Relaxed surfaces of RbTl2GeS3 (C2/m)

Miller indices refer to the conventional cell with roughly a = 9.0 Å, b = 12.8 Å, c = 8.4 Å, beta = 114.9°. A slab's termination, or an adsorbate's site, needn't be the most stable one. Unless it was free, the lattice is the bulk crystal's, which may come from another functional.

A (11-1) slab (8 Ge, 8 Rb, 24 S and 16 Tl atoms), relaxed in r2SCAN+rVV10 with the first 18 atoms held:
56
Lattice="9.2903 0 0 4.1616 14.26 0 0 0 28.2184" pbc="T T F"
Rb 9.29 1.717 12.033
Rb 6.726 8.847 12.033
S 4.434 6.323 12.522
S 11.16 13.453 12.522
S 2.995 0.866 13.22
S 9.721 7.996 13.22
Tl 7.47 5.487 14.018
Tl 4.905 12.617 14.018
Tl 5.927 1.872 14.109
Tl 3.363 9.002 14.109
Tl 1.821 5.386 14.2
Tl 8.547 12.516 14.2
S 8.86 2.877 14.998
S 6.295 10.007 14.998
S 4.857 4.551 15.697
S 11.583 11.681 15.697
Rb 2.564 2.027 16.185
Rb 9.29 9.157 16.185
Tl 11.518 8.532 8.002
Tl 4.841 1.656 8.074
Tl 7.685 12.075 8.586
S 10.252 13.299 8.91
S 3.667 6.171 8.952
S 2.37 0.653 9.518
S 9.062 8.024 9.652
Rb 6.832 5.413 9.821
Rb 4.044 12.532 9.918
S 6.265 2.233 10.616
S 3.658 9.403 10.653
Ge 5.826 0.072 10.882
Ge 3.286 7.207 10.862
Tl 3.273 3.75 10.98
Ge 10.178 6.996 11.266
Ge 7.605 14.154 11.3
Tl 10.175 10.504 11.363
S 7.06 11.995 11.477
S 9.642 4.867 11.551
S 8.938 6.006 16.668
S 6.392 13.138 16.742
Tl 8.405 0.369 16.856
Ge 5.847 10.979 16.919
Ge 8.402 3.877 16.952
Tl 6.018 7.123 17.238
Ge 3.465 10.801 17.337
Ge 6.004 3.666 17.357
S 5.632 1.47 17.566
S 3.026 8.641 17.603
Rb 9.408 12.601 18.301
Rb 2.458 5.46 18.397
S 9.519 2.849 18.566
S 6.92 10.22 18.7
S 5.623 4.703 19.266
S 12.49 11.834 19.308
Tl 5.767 13.059 19.632
Tl 4.449 9.218 20.145
Tl 7.062 2.341 20.217

A (110) slab (8 Ge, 8 Rb, 24 S and 16 Tl atoms), relaxed in r2SCAN+rVV10 with the first 18 atoms held:
56
Lattice="8.1002 0 0 3.3273 14.7845 0 0 0 29.326" pbc="T T F"
Tl 2.51 1.278 12.667
Tl 4.173 8.67 12.667
S 7.807 3.305 12.842
S 9.47 10.697 12.842
Rb 1.664 5.737 13.603
Rb 3.327 13.129 13.603
S 5.501 0.601 13.724
S 7.165 7.994 13.724
Tl 4.882 3.696 14.663
Tl 6.546 11.088 14.663
S 4.263 6.791 15.602
S 5.926 14.183 15.602
Rb 8.1 1.656 15.723
Rb 9.764 9.048 15.723
S 1.957 4.087 16.484
S 3.621 11.479 16.484
Tl 7.254 6.115 16.659
Tl 8.918 13.507 16.659
Tl 6.016 0.643 8.247
S 5.92 3.551 8.849
Rb 3.427 5.918 8.944
S 7.621 11.175 8.974
Rb 5.024 13.218 9.024
S 3.571 1.022 9.794
S 5.191 8.418 9.873
Tl 2.411 10.34 9.911
Tl 0.777 3.09 9.999
Ge 6.576 10.028 10.517
Ge 4.85 2.692 10.572
S 7.727 0.373 10.752
S 9.489 7.689 10.872
Tl 6.692 6.038 11.195
Tl 8.059 13.074 11.436
S 3.578 4.105 11.677
S 5.341 11.442 11.767
Ge 6.482 1.688 12.08
Ge 8.185 9.048 12.067
Ge 4.946 13.096 17.246
Ge 3.242 5.736 17.259
S 6.087 3.343 17.559
S 7.849 10.68 17.649
Tl 3.368 1.71 17.89
Tl 4.735 8.747 18.131
S 1.939 7.096 18.454
S 3.7 14.412 18.574
Ge 4.851 4.757 18.809
Ge 6.577 12.092 18.754
Tl 10.651 11.694 19.327
Tl 9.016 4.444 19.415
S 6.236 6.367 19.453
S 7.857 13.763 19.532
Rb 6.403 1.567 20.302
S 3.807 3.61 20.352
Rb 8.001 8.867 20.382
S 5.507 11.233 20.477
Tl 5.412 14.141 21.079
